Relaxed structures from a DFT study of the gas-phase abstraction PtCl2(CO)2 + H → PtCl(CO)2 + HCl

They can include metastable forms and fragments. Learned potentials proposed many of the starting structures.

The products' complex (2 C, 2 Cl, 1 H, 2 O and 1 Pt atoms, doublet), relaxed in ωB97X-D3(BJ):
8
pbc="F F F"
Pt 0.037 0.173 -0.32
C -0.824 -1.526 -0.424
O -1.288 -2.558 -0.523
C 1.494 -0.076 -1.591
O 2.284 -0.298 -2.371
Cl 0.399 2.354 0.34
Cl -1.346 0.456 2.712
H -0.757 1.476 2.176

The products' complex (2 C, 2 Cl, 1 H, 2 O and 1 Pt atoms, doublet), relaxed in ωB97X-D3(BJ):
8
pbc="F F F"
Pt -0.348 0.001 0.02
C -1.667 -1.278 -0.637
O -2.428 -1.968 -1.115
C 0.405 0.612 -1.622
O 0.819 0.931 -2.63
Cl 2.454 1.125 1.479
Cl -0.703 -0.139 2.296
H 1.468 0.716 2.211
